Relaxed structures from a DFT study of the intrinsic stacking fault on (111) in a random zinc-blende Ga0.75Al0.25As alloy

They can include metastable forms and reference structures, such as a clean host or a free molecule. Learned potentials proposed many of the starting structures, and made any amorphous part.

The alloy (18 Al, 72 As and 54 Ga atoms), relaxed in r2SCAN:
144
Lattice="12.0311 -6.9461 0 0 13.8923 0 -2.0052 1.1577 19.679" pbc="T T T"
Ga 8.016 -4.625 0.419
Ga 2.009 -1.16 0.417
Ga 6.012 -1.161 0.417
Ga 10.025 -1.16 0.42
Al 0.003 2.319 0.412
Al 4.011 2.318 0.419
Ga 8.026 2.313 0.419
Ga 2.005 5.792 0.426
Ga 6.015 5.793 0.417
Al 10.031 5.787 0.414
Ga 0 9.258 0.423
Ga 4.011 9.262 0.42
As 8.02 -4.626 2.885
As 2.003 -1.158 2.885
As 6.011 -1.157 2.883
As 10.026 -1.159 2.886
As -0.002 2.315 2.881
As 4.007 2.313 2.884
As 8.023 2.316 2.885
As 2.007 5.787 2.89
As 6.014 5.791 2.884
As 10.028 5.79 2.881
As 0.002 9.26 2.889
As 4.01 9.261 2.886
Ga 6.013 -3.47 3.705
Ga 10.027 -3.473 3.706
Ga 0.001 0.003 3.709
Ga 4.005 -0.003 3.707
Al 8.019 -0.001 3.699
Ga 2.001 3.469 3.71
Al 6.012 3.474 3.696
Ga 10.029 3.475 3.707
Ga 0.001 6.942 3.705
Ga 4.011 6.947 3.708
Al 8.021 6.948 3.699
Ga 2.007 10.421 3.704
As 6.015 -3.473 6.161
As 10.023 -3.471 6.159
As -0.001 0.002 6.163
As 4.009 0.001 6.162
As 8.017 0 6.156
As 2.005 3.474 6.163
As 6.017 3.473 6.154
As 10.027 3.472 6.163
As -0.001 6.947 6.162
As 4.013 6.945 6.163
As 8.021 6.948 6.157
As 2.006 10.419 6.159
Ga 10.024 -5.784 6.978
Ga 4.011 -2.314 6.977
Ga 8.018 -2.314 6.978
Ga 2.004 1.16 6.978
Ga 6.014 1.159 6.979
Al 10.021 1.154 6.977
Ga -0.003 4.628 6.977
Ga 4.015 4.627 6.978
Ga 8.019 4.632 6.979
Al 2.008 8.104 6.976
Ga 6.019 8.105 6.98
Al 0.003 11.578 6.976
As 10.027 -5.79 9.433
As 4.012 -2.314 9.433
As 8.021 -2.314 9.433
As 2.006 1.157 9.434
As 6.016 1.155 9.433
As 10.03 1.156 9.434
As 0 4.632 9.434
As 4.01 4.63 9.434
As 8.026 4.629 9.435
As 2.008 8.101 9.433
As 6.017 8.101 9.435
As 0.004 11.576 9.432
Ga 8.021 -4.626 10.248
Ga -0.002 2.317 10.249
Ga 4.011 2.313 10.249
Al 6.018 5.781 10.25
Ga 2.007 -1.158 10.253
Ga 6.015 -1.159 10.251
Ga 10.024 -1.159 10.254
Ga 8.021 2.31 10.251
Al 2.004 5.786 10.253
Al 10.032 5.786 10.252
Ga 0.005 9.26 10.256
Ga 4.012 9.266 10.251
As 2.005 -1.156 12.709
As 6.012 -1.156 12.706
As 10.023 -1.156 12.709
As -0.004 2.317 12.706
As 4.007 2.316 12.706
As 8.022 2.316 12.707
As 2.004 5.787 12.708
As 6.013 5.789 12.706
As 10.024 5.791 12.706
As -0.001 9.263 12.71
As 4.011 9.262 12.707
As 8.017 9.262 12.705
Ga 6.014 -3.468 13.522
Ga 10.02 -3.472 13.524
Ga 0.001 0.003 13.526
Ga 4.009 0.002 13.525
Ga 8.015 -0.001 13.524
Ga 2.001 3.47 13.526
Ga 6.015 3.468 13.524
Al 10.027 3.479 13.527
Ga 0 6.945 13.525
Al 4.009 6.945 13.529
Al 8.02 6.946 13.526
Ga 2.007 10.42 13.524
As 10.025 -3.472 15.98
As 0.001 0 15.981
As 4.011 -0.001 15.98
As 8.023 0 15.98
As 2.007 3.472 15.981
As 6.017 3.472 15.981
As 10.028 3.472 15.981
As -0.001 6.946 15.982
As 4.011 6.945 15.982
As 8.019 6.946 15.98
As 2.005 10.421 15.981
As 6.014 10.418 15.979
Ga 4.011 -2.316 16.803
Ga 8.014 -2.316 16.801
Ga 2.006 1.153 16.803
Ga 6.017 1.155 16.802
Al 10.028 1.16 16.808
Al 0.002 4.63 16.803
Al 4.014 4.63 16.807
Ga 8.023 4.629 16.806
Ga 2.007 8.106 16.805
Ga 6.014 8.107 16.808
Ga 10.025 8.103 16.803
Ga 0.001 11.578 16.807
As 10.029 -5.787 19.27
As 8.018 -2.317 19.269
As 2.006 1.159 19.27
As 6.014 1.155 19.271
As 10.026 1.156 19.273
As 0.002 4.634 19.268
As 4.014 4.63 19.271
As 8.023 4.628 19.272
As 2.003 8.105 19.272
As 6.017 8.107 19.272
As -0.001 11.575 19.274
As 4.008 11.577 19.27

The alloy (18 Al, 72 As and 54 Ga atoms), relaxed in r2SCAN:
144
Lattice="12.0311 -6.9461 0 0 13.8923 0 0 -2.3154 19.6791" pbc="T T T"
Ga 8.017 -4.633 0.419
Al 2.008 -1.154 0.41
Al 6.016 -1.156 0.414
Ga 10.029 -1.159 0.419
Ga -0.001 2.316 0.42
Ga 4.011 2.318 0.426
Ga 8.022 2.319 0.418
Ga 2.006 5.784 0.426
Ga 6.015 5.788 0.422
Ga 10.022 5.794 0.417
Al 0.005 9.257 0.416
Ga 4.013 9.259 0.417
As 8.016 -4.63 2.884
As 2.005 -1.158 2.879
As 6.012 -1.16 2.881
As 10.027 -1.157 2.885
As 0.001 2.314 2.885
As 4.012 2.312 2.89
As 8.021 2.317 2.884
As 2.007 5.786 2.891
As 6.015 5.788 2.887
As 10.026 5.792 2.884
As 0.003 9.263 2.882
As 4.008 9.261 2.885
Ga 6.01 -3.475 3.706
Al 10.025 -3.474 3.7
Ga 0.002 0 3.704
Ga 4.007 -0.005 3.71
Al 8.017 0 3.697
Ga 2.007 3.467 3.706
Ga 6.016 3.473 3.707
Al 10.027 3.475 3.7
Ga 0.002 6.948 3.706
Ga 4.012 6.947 3.705
Ga 8.019 6.948 3.705
Ga 2.007 10.422 3.71
As 12.028 -6.945 6.158
As 6.014 -3.472 6.161
As 10.023 -3.473 6.156
As 4.011 0 6.163
As 8.022 -0.001 6.154
As 2.005 3.473 6.163
As 6.018 3.471 6.163
As 10.026 3.475 6.157
As 0.001 6.944 6.162
As 4.011 6.945 6.159
As 8.021 6.946 6.16
As 2.005 10.421 6.163
Ga 10.023 -5.787 6.978
Ga 4.01 -2.313 6.979
Ga 8.019 -2.315 6.979
Al 12.026 -2.319 6.977
Ga 2.002 1.154 6.977
Ga 6.02 1.154 6.978
Ga 10.024 1.158 6.979
Al 4.013 4.63 6.977
Ga 8.024 4.631 6.98
Ga 12.03 4.636 6.978
Al 2.008 8.105 6.976
Ga 6.017 8.105 6.976
As 10.024 -5.784 9.433
As 4.009 -2.313 9.434
As 8.02 -2.315 9.433
As 2.003 1.162 9.434
As 6.013 1.161 9.434
As 10.029 1.159 9.434
As 0.002 4.632 9.434
As 4.012 4.631 9.433
As 8.02 4.631 9.436
As 2.007 8.106 9.432
As 6.015 8.108 9.433
As -0.001 11.578 9.433
Ga 2.002 -1.154 10.249
Ga 6.015 -1.158 10.249
Ga 10.025 5.796 10.248
Ga 8.02 -4.63 10.251
Ga 12.028 -4.63 10.254
Ga 10.025 -1.16 10.251
Al 4.007 2.315 10.254
Al 8.021 2.31 10.25
Ga 2.009 5.789 10.256
Ga 6.016 5.796 10.251
Al 0.005 9.262 10.252
Ga 4.011 9.263 10.253
As 8.019 -4.632 12.706
As 2.003 -1.159 12.706
As 6.014 -1.16 12.706
As 10.028 -1.16 12.707
As -0.001 2.314 12.709
As 4.011 2.312 12.708
As 8.021 2.313 12.707
As 2.006 5.786 12.71
As 6.018 5.785 12.707
As 10.024 5.786 12.706
As 0.001 9.261 12.706
As 4.011 9.26 12.708
Ga 12.027 -6.948 13.524
Ga 6.015 -3.474 13.525
Ga 10.022 -3.476 13.523
Ga 4.008 -0.005 13.525
Ga 8.021 -0.007 13.525
Ga 2.007 3.47 13.525
Al 6.016 3.47 13.53
Al 10.027 3.47 13.525
Al 0.002 6.949 13.527
Ga 4.014 6.945 13.523
Ga 8.021 6.949 13.523
Ga 2.008 10.42 13.526
As 12.03 -6.944 15.981
As 6.016 -3.474 15.98
As 10.028 -3.474 15.979
As 4.011 0.001 15.981
As 8.021 0.001 15.981
As 2.005 3.473 15.982
As 6.017 3.473 15.983
As 10.024 3.475 15.98
As 0 6.945 15.981
As 4.011 6.947 15.98
As 8.019 6.946 15.979
As 2.005 10.421 15.981
Ga 10.021 -5.79 16.802
Ga 4.011 -2.315 16.801
Ga 8.024 -2.316 16.801
Al 2.006 1.156 16.804
Al 6.017 1.157 16.807
Ga 10.026 1.16 16.807
Al 0.001 4.631 16.808
Ga 4.012 4.633 16.806
Ga 8.021 4.633 16.809
Ga 12.026 4.633 16.805
Ga 2.007 8.105 16.803
Ga 6.015 8.102 16.803
As 10.023 -5.79 19.271
As 4.012 -2.311 19.269
As 8.024 -2.315 19.269
As 2.006 1.156 19.272
As 6.015 1.157 19.272
As 10.029 1.159 19.272
As 0.002 4.627 19.272
As 4.009 4.628 19.274
As 8.017 4.631 19.273
As 12.029 4.632 19.27
As 2.007 8.105 19.27
As 6.015 8.104 19.269

The alloy (18 Al, 72 As and 54 Ga atoms), relaxed in r2SCAN:
144
Lattice="12.0311 -6.9461 0 0 13.8923 0 2.0052 1.1577 19.6791" pbc="T T T"
Ga 12.026 -4.626 0.42
Ga 6.019 -1.161 0.417
Ga 10.022 -1.162 0.42
Al 4.012 2.319 0.415
Al 8.02 2.316 0.416
Ga 12.036 2.314 0.418
Ga 2.004 5.788 0.423
Ga 6.016 5.793 0.422
Ga 10.027 5.792 0.414
Ga 4.01 9.259 0.421
Ga 8.021 9.262 0.421
Al 2.011 12.733 0.414
As 12.031 -4.627 2.886
As 6.014 -1.158 2.885
As 10.022 -1.157 2.885
As 4.01 2.314 2.882
As 8.019 2.313 2.882
As 12.033 2.317 2.885
As 2.007 5.788 2.888
As 6.017 5.787 2.888
As 10.026 5.791 2.882
As 4.012 9.259 2.888
As 8.021 9.261 2.887
As 2.009 12.736 2.881
Ga 10.024 -3.471 3.706
Ga 4.012 0.002 3.71
Ga 8.016 -0.002 3.707
Al 12.03 0 3.699
Ga 2.008 3.473 3.705
Ga 6.013 3.47 3.709
Al 10.023 3.474 3.696
Ga 4.013 6.942 3.707
Ga 8.022 6.946 3.707
Al 12.032 6.948 3.699
Ga 2.008 10.422 3.706
Ga 6.017 10.42 3.704
As 10.026 -3.473 6.161
As 4.011 0.002 6.164
As 8.02 0.001 6.162
As 12.029 0 6.156
As 2.002 3.475 6.159
As 6.017 3.474 6.162
As 10.028 3.473 6.154
As 4.011 6.947 6.163
As 8.024 6.945 6.163
As 12.032 6.948 6.157
As 2.007 10.418 6.162
As 6.017 10.419 6.159
Ga 8.022 -2.314 6.977
Ga 12.028 -2.314 6.979
Ga 2.004 1.162 6.978
Ga 6.015 1.16 6.978
Ga 10.024 1.159 6.979
Ga 4.007 4.627 6.977
Ga 8.025 4.627 6.978
Ga 12.029 4.631 6.978
Al 2 8.101 6.977
Al 6.019 8.104 6.977
Ga 10.029 8.104 6.98
Al 4.013 11.578 6.976
As 8.019 -2.314 9.433
As 12.028 -2.314 9.434
As 2.003 1.156 9.433
As 6.013 1.157 9.434
As 10.023 1.155 9.433
As 4.007 4.632 9.433
As 8.017 4.631 9.434
As 12.033 4.629 9.434
As 2.005 8.102 9.434
As 6.016 8.101 9.433
As 10.024 8.101 9.435
As 4.011 11.576 9.432
Ga 12.029 -4.626 10.248
Ga 4.006 2.317 10.249
Ga 8.019 2.313 10.249
Al 10.025 5.781 10.25
Ga 6.015 -1.158 10.253
Ga 10.023 -1.159 10.251
Ga 12.029 2.311 10.251
Ga 2.001 5.787 10.254
Al 6.011 5.786 10.253
Ga 4.013 9.26 10.256
Ga 8.02 9.266 10.252
Al 2.009 12.733 10.251
As 12.03 -4.63 12.705
As 6.018 -1.156 12.708
As 10.026 -1.156 12.706
As 4.01 2.317 12.706
As 8.021 2.316 12.706
As 12.035 2.316 12.707
As 2.006 5.79 12.709
As 6.018 5.788 12.708
As 10.027 5.789 12.706
As 4.013 9.262 12.71
As 8.024 9.262 12.708
As 2.007 12.738 12.706
Ga 10.027 -3.468 13.523
Ga 4.014 0.003 13.526
Ga 8.022 0.001 13.525
Ga 12.028 -0.001 13.524
Ga 2.002 3.474 13.523
Ga 6.014 3.47 13.526
Ga 10.027 3.468 13.525
Ga 4.014 6.945 13.525
Al 8.022 6.945 13.529
Al 12.033 6.946 13.525
Al 2.008 10.425 13.526
Ga 6.02 10.42 13.523
As 10.023 -3.474 15.981
As 4.009 0 15.981
As 8.02 -0.002 15.98
As 12.033 -0.002 15.98
As 2.003 3.473 15.979
As 6.016 3.473 15.982
As 10.027 3.473 15.981
As 4.009 6.945 15.982
As 8.021 6.946 15.982
As 12.029 6.947 15.98
As 2.005 10.418 15.98
As 6.016 10.42 15.981
Ga 8.02 -2.316 16.806
Ga 12.026 -2.318 16.801
Ga 2 1.158 16.805
Ga 6.016 1.154 16.802
Ga 10.027 1.153 16.801
Al 4.008 4.629 16.803
Al 8.022 4.631 16.807
Ga 12.034 4.633 16.806
Al 2.006 8.106 16.807
Ga 6.016 8.106 16.805
Ga 10.026 8.106 16.809
Ga 4.01 11.576 16.805
As 8.02 -2.318 19.273
As 12.028 -2.317 19.27
As 2.008 1.161 19.271
As 6.019 1.16 19.269
As 10.027 1.157 19.269
As 4.009 4.63 19.269
As 8.022 4.633 19.27
As 12.034 4.63 19.272
As 2.003 8.101 19.272
As 6.014 8.103 19.273
As 10.025 8.106 19.274
As 4.012 11.575 19.271

The alloy (18 Al, 72 As and 54 Ga atoms), relaxed in r2SCAN:
144
Lattice="12.0311 -6.9461 0 0 13.8923 0 0 -2.3154 19.6791" pbc="T T T"
Ga 10.024 -5.789 0.4
Ga 4.012 -2.317 0.4
Ga 8.022 -2.317 0.398
Al 2.003 1.16 0.403
Al 6.014 1.158 0.406
Ga 10.028 1.154 0.401
Ga 0.003 4.633 0.405
Ga 4.01 4.635 0.405
Ga 8.016 4.632 0.402
Ga 2.006 8.105 0.403
Ga 6.014 8.105 0.402
Al 0 11.579 0.402
As 10.027 -5.793 2.867
As 4.012 -2.314 2.869
As 8.019 -2.317 2.866
As 2.004 1.157 2.87
As 6.014 1.158 2.87
As 10.025 1.157 2.868
As 0 4.629 2.87
As 4.01 4.633 2.87
As 8.02 4.629 2.869
As 2.008 8.108 2.869
As 6.016 8.105 2.868
As 0.002 11.578 2.867
Ga 6.014 -3.473 3.695
Al 10.022 -3.478 3.69
Ga 0.002 -0.001 3.7
Ga 4.008 0.001 3.702
Al 8.018 -0.003 3.691
Ga 2.008 3.472 3.697
Ga 6.014 3.475 3.698
Al 10.03 3.473 3.692
Ga 0.003 6.947 3.691
Ga 4.013 6.949 3.694
Ga 8.02 6.944 3.693
Ga 2.009 10.425 3.698
As 12.028 -6.945 6.163
As 6.014 -3.471 6.163
As 10.02 -3.477 6.157
As 4.011 0 6.166
As 8.022 -0.004 6.158
As 2.005 3.473 6.163
As 6.019 3.47 6.164
As 10.027 3.472 6.16
As 0 6.946 6.159
As 4.013 6.947 6.158
As 8.021 6.943 6.161
As 2.005 10.425 6.164
Ga 10.021 -5.79 6.984
Ga 4.01 -2.313 6.984
Ga 8.018 -2.317 6.987
Al 12.024 -2.319 6.973
Ga 2.002 1.154 6.982
Ga 6.02 1.153 6.983
Ga 10.024 1.156 6.984
Al 4.014 4.631 6.975
Ga 8.024 4.629 6.985
Ga 12.029 4.635 6.985
Al 2.007 8.106 6.973
Ga 6.018 8.105 6.98
As 10.024 -5.787 9.438
As 4.009 -2.316 9.439
As 8.02 -2.319 9.44
As 2.003 1.159 9.437
As 6.013 1.158 9.438
As 10.03 1.156 9.439
As 0.002 4.63 9.432
As 4.012 4.629 9.432
As 8.021 4.628 9.439
As 2.007 8.104 9.43
As 6.015 8.106 9.435
As 0 11.576 9.439
Ga 8.019 -4.632 10.256
Ga 12.028 -4.63 10.255
Ga 2.002 -1.155 10.253
Ga 6.015 -1.159 10.255
Ga 10.026 -1.163 10.254
Al 4.008 2.315 10.255
Al 8.022 2.308 10.253
Ga 2.009 5.788 10.255
Ga 6.015 5.794 10.253
Ga 10.025 5.794 10.253
Al 0.006 9.259 10.255
Ga 4.01 9.261 10.255
As 8.019 -4.628 12.71
As 2.003 -1.155 12.71
As 6.014 -1.156 12.711
As 10.029 -1.156 12.71
As -0.001 2.318 12.71
As 4.011 2.316 12.71
As 8.02 2.317 12.71
As 2.006 5.791 12.71
As 6.018 5.79 12.709
As 10.024 5.79 12.71
As 0.001 9.265 12.709
As 4.011 9.265 12.711
Ga 12.027 -6.943 13.527
Ga 6.015 -3.471 13.529
Ga 10.022 -3.473 13.526
Ga 4.007 -0.001 13.53
Ga 8.021 -0.005 13.528
Ga 2.007 3.475 13.525
Al 6.015 3.474 13.53
Al 10.026 3.473 13.528
Ga 4.014 6.947 13.524
Al 0.002 6.952 13.53
Ga 8.021 6.951 13.526
Ga 2.008 10.422 13.53
As 6.016 -3.476 15.984
As 10.028 -3.476 15.982
As -0.001 0 15.983
As 4.011 -0.003 15.987
As 8.021 -0.002 15.984
As 2.005 3.472 15.983
As 6.017 3.472 15.984
As 10.024 3.471 15.984
As 0.001 6.945 15.984
As 4.012 6.946 15.982
As 8.019 6.944 15.983
As 2.005 10.418 15.985
Ga 10.022 -5.792 16.799
Ga 4.011 -2.321 16.801
Ga 8.024 -2.32 16.8
Al 2.006 1.158 16.8
Al 6.016 1.158 16.803
Ga 10.026 1.156 16.805
Al 0.001 4.632 16.801
Ga 4.012 4.632 16.801
Ga 8.021 4.632 16.806
Ga 12.026 4.63 16.801
Ga 2.008 8.103 16.802
Ga 6.015 8.102 16.801
As 10.028 -5.789 19.256
As 4.01 -2.314 19.259
As 8.02 -2.315 19.257
As 2.007 1.158 19.256
As 6.013 1.156 19.257
As 10.025 1.157 19.259
As 0.002 4.631 19.256
As 4.01 4.633 19.258
As 8.019 4.633 19.259
As 2.005 8.105 19.257
As 6.017 8.104 19.256
As 0.001 11.578 19.258

The alloy (18 Al, 72 As and 54 Ga atoms), relaxed in r2SCAN:
144
Lattice="12.0311 -6.9461 0 0 13.8923 0 2.0052 1.1577 19.6792" pbc="T T T"
Ga 8.023 -2.317 0.4
Ga 12.031 -2.317 0.404
Al 2.005 1.16 0.404
Al 6.016 1.155 0.405
Ga 10.024 1.153 0.399
Ga 4.009 4.635 0.405
Ga 8.016 4.631 0.402
Al 12.029 4.631 0.403
Ga 2.008 8.105 0.402
Ga 6.014 8.104 0.402
Ga 10.022 8.105 0.401
Ga 4.012 11.574 0.4
As 8.023 -2.314 2.868
As 12.031 -2.32 2.869
As 2.008 1.157 2.868
As 6.016 1.157 2.87
As 10.022 1.155 2.866
As 4.009 4.633 2.871
As 8.019 4.632 2.869
As 12.032 4.63 2.867
As 2.005 8.103 2.868
As 6.016 8.105 2.868
As 10.027 8.101 2.869
As 4.013 11.58 2.868
Ga 10.025 -3.477 3.694
Ga 4.014 0.004 3.702
Ga 8.018 -0.001 3.699
Al 12.027 -0.004 3.689
Ga 2.006 3.471 3.696
Ga 6.013 3.475 3.697
Al 10.025 3.471 3.689
Ga 4.012 6.948 3.695
Ga 8.019 6.948 3.695
Al 12.036 6.945 3.696
Ga 2.011 10.419 3.695
Ga 6.019 10.421 3.692
As 10.026 -3.476 6.161
As 4.01 0.005 6.166
As 8.02 0.001 6.165
As 12.025 -0.002 6.157
As 2.003 3.474 6.161
As 6.016 3.475 6.163
As 10.026 3.47 6.157
As 4.01 6.947 6.162
As 8.025 6.944 6.162
As 12.033 6.947 6.163
As 2.006 10.42 6.162
As 6.018 10.42 6.158
Ga 8.023 -2.314 6.981
Ga 12.028 -2.316 6.983
Ga 2.004 1.163 6.986
Ga 6.015 1.162 6.983
Ga 10.024 1.157 6.987
Ga 4.007 4.628 6.981
Ga 8.025 4.627 6.982
Ga 12.028 4.63 6.984
Al 1.999 8.1 6.974
Al 6.02 8.104 6.974
Ga 10.029 8.103 6.985
Al 4.014 11.579 6.974
As 8.021 -2.313 9.436
As 12.03 -2.313 9.437
As 2.005 1.158 9.439
As 6.014 1.159 9.438
As 10.025 1.155 9.439
As 4.009 4.633 9.437
As 8.019 4.632 9.438
As 12.035 4.63 9.439
As 2.007 8.103 9.432
As 6.018 8.103 9.432
As 10.026 8.102 9.44
As 4.013 11.577 9.431
Ga 12.03 -4.625 10.253
Ga 6.016 -1.158 10.255
Ga 10.024 -1.159 10.255
Ga 4.007 2.318 10.254
Ga 8.02 2.314 10.254
Ga 12.032 2.31 10.255
Ga 2.002 5.789 10.255
Al 6.013 5.788 10.255
Al 10.027 5.781 10.254
Ga 4.014 9.261 10.256
Ga 8.02 9.267 10.254
Al 2.011 12.732 10.255
As 12.027 -4.632 12.71
As 6.015 -1.157 12.711
As 10.023 -1.158 12.71
As 4.007 2.315 12.71
As 8.017 2.314 12.71
As 12.032 2.314 12.71
As 2.003 5.788 12.711
As 6.015 5.786 12.71
As 10.024 5.787 12.71
As 4.009 9.262 12.71
As 8.021 9.26 12.709
As 2.004 12.736 12.709
Ga 10.025 -3.47 13.526
Ga 4.012 0.001 13.53
Ga 8.019 0 13.528
Ga 12.026 -0.002 13.526
Ga 2 3.473 13.528
Ga 6.011 3.47 13.53
Ga 10.025 3.466 13.529
Ga 4.011 6.945 13.525
Al 8.019 6.945 13.53
Al 12.03 6.944 13.528
Al 2.006 10.423 13.529
Ga 6.017 10.419 13.525
As 10.026 -3.472 15.984
As 4.011 0.002 15.985
As 8.023 0 15.984
As 12.036 0 15.982
As 2.006 3.475 15.984
As 6.018 3.473 15.987
As 10.027 3.474 15.985
As 4.012 6.948 15.982
As 8.024 6.948 15.984
As 12.031 6.948 15.983
As 2.008 10.421 15.984
As 6.018 10.422 15.982
Ga 8.022 -2.315 16.802
Ga 12.028 -2.316 16.799
Ga 2.002 1.16 16.803
Ga 6.017 1.155 16.8
Ga 10.031 1.155 16.799
Al 4.013 4.633 16.8
Al 8.023 4.634 16.804
Ga 12.032 4.632 16.804
Al 2.008 8.108 16.802
Ga 6.018 8.108 16.801
Ga 10.028 8.107 16.806
Ga 4.014 11.578 16.802
As 8.022 -2.316 19.257
As 12.031 -2.316 19.256
As 2.005 1.159 19.259
As 6.016 1.158 19.258
As 10.024 1.156 19.256
As 4.011 4.63 19.256
As 8.018 4.628 19.258
As 12.029 4.629 19.259
As 2.006 8.103 19.256
As 6.015 8.105 19.257
As 10.024 8.105 19.259
As 4.01 11.578 19.257

The alloy (18 Al, 72 As and 54 Ga atoms), relaxed in r2SCAN:
144
Lattice="12.0311 -6.9461 0 0 13.8923 0 -2.0052 1.1577 19.6791" pbc="T T T"
Ga 10.027 -5.787 0.4
Ga 4.012 -2.318 0.399
Ga 8.024 -2.319 0.4
Al 2.004 1.159 0.403
Al 6.016 1.154 0.404
Ga 10.028 1.154 0.402
Ga 0.001 4.632 0.406
Ga 4.008 4.636 0.405
Ga 8.021 4.629 0.4
Ga 2.007 8.103 0.403
Ga 6.013 8.105 0.402
Al -0.002 11.578 0.401
As 10.029 -5.789 2.868
As 4.012 -2.315 2.868
As 8.023 -2.319 2.867
As 2.006 1.158 2.87
As 6.012 1.153 2.867
As 10.024 1.156 2.868
As -0.001 4.631 2.871
As 4.009 4.633 2.87
As 8.021 4.629 2.868
As 2.006 8.106 2.869
As 6.015 8.103 2.868
As 0.002 11.581 2.867
Ga 10.028 -3.475 3.694
Ga 0.003 0.005 3.702
Ga 4.006 -0.002 3.702
Al 8.016 -0.004 3.693
Ga 2.004 3.474 3.698
Al 6.014 3.469 3.689
Ga 10.03 3.473 3.694
Ga 0.002 6.947 3.693
Ga 4.009 6.949 3.696
Al 8.024 6.946 3.691
Ga 2.008 10.422 3.695
Ga 6.015 10.418 3.694
As 10.023 -3.472 6.16
As -0.002 0.006 6.166
As 4.008 0.001 6.167
As 8.015 -0.003 6.159
As 2.006 3.475 6.163
As 6.015 3.47 6.157
As 10.025 3.473 6.161
As 0 6.946 6.161
As 4.014 6.944 6.163
As 8.023 6.947 6.159
As 2.008 10.42 6.159
As 6.016 10.417 6.161
Ga 10.023 -5.783 6.985
Ga 4.013 -2.315 6.982
Ga 8.017 -2.317 6.984
Ga 2.004 1.162 6.984
Ga 6.013 1.157 6.986
Al 10.019 1.154 6.974
Ga -0.004 4.628 6.98
Ga 4.014 4.627 6.983
Ga 8.017 4.63 6.984
Al 2.008 8.104 6.975
Ga 6.019 8.103 6.984
Al 0.002 11.58 6.973
As 10.025 -5.788 9.439
As 4.01 -2.313 9.437
As 8.019 -2.313 9.438
As 2.003 1.159 9.439
As 6.014 1.155 9.439
As 10.028 1.157 9.432
As -0.003 4.633 9.436
As 4.008 4.631 9.438
As 8.024 4.63 9.439
As 2.006 8.103 9.432
As 6.015 8.102 9.439
As 0.001 11.578 9.431
Ga 8.019 -4.625 10.253
Ga 2.005 -1.158 10.255
Ga 6.014 -1.159 10.255
Ga 10.023 -1.157 10.256
Ga -0.003 2.318 10.254
Ga 4.01 2.314 10.254
Ga 8.021 2.31 10.254
Al 2.002 5.788 10.255
Al 6.016 5.781 10.253
Al 10.031 5.786 10.255
Ga 0.004 9.262 10.256
Ga 4.01 9.266 10.253
As 2.008 -1.157 12.711
As 6.016 -1.158 12.71
As 10.027 -1.158 12.711
As 0 2.315 12.71
As 4.01 2.314 12.711
As 8.025 2.314 12.71
As 2.008 5.786 12.71
As 6.017 5.787 12.71
As 10.028 5.789 12.709
As 0.002 9.262 12.71
As 4.015 9.26 12.709
As 8.02 9.26 12.71
Ga 6.017 -3.47 13.527
Ga 10.023 -3.473 13.527
Ga 0.004 0.001 13.53
Ga 4.011 0 13.529
Ga 8.018 -0.002 13.526
Ga 2.004 3.47 13.53
Ga 6.017 3.466 13.528
Al 10.03 3.477 13.53
Ga 0.003 6.945 13.526
Al 4.011 6.945 13.53
Al 8.022 6.944 13.528
Ga 2.01 10.419 13.525
As 6.012 -3.472 15.984
As 10.024 -3.471 15.984
As -0.002 0.002 15.985
As 4.009 0 15.984
As 8.021 0 15.982
As 2.004 3.473 15.987
As 6.013 3.473 15.984
As 10.025 3.475 15.984
As -0.002 6.948 15.983
As 4.01 6.948 15.984
As 8.017 6.947 15.984
As 2.005 10.422 15.982
Ga 4.009 -2.315 16.801
Ga 8.015 -2.316 16.799
Ga 2.004 1.155 16.8
Ga 6.017 1.155 16.8
Al 10.026 1.161 16.802
Al 0 4.633 16.8
Al 4.01 4.634 16.804
Ga 8.019 4.631 16.803
Ga 2.005 8.108 16.8
Ga 6.015 8.107 16.806
Ga 10.02 8.106 16.801
Ga 0.001 11.578 16.803
As 10.028 -5.788 19.258
As 4.012 -2.316 19.257
As 8.023 -2.316 19.256
As 2.005 1.158 19.258
As 6.017 1.156 19.256
As 10.028 1.157 19.256
As 0.001 4.63 19.256
As 4.009 4.628 19.257
As 8.022 4.628 19.258
As 2.005 8.106 19.256
As 6.015 8.106 19.259
As 0 11.577 19.258
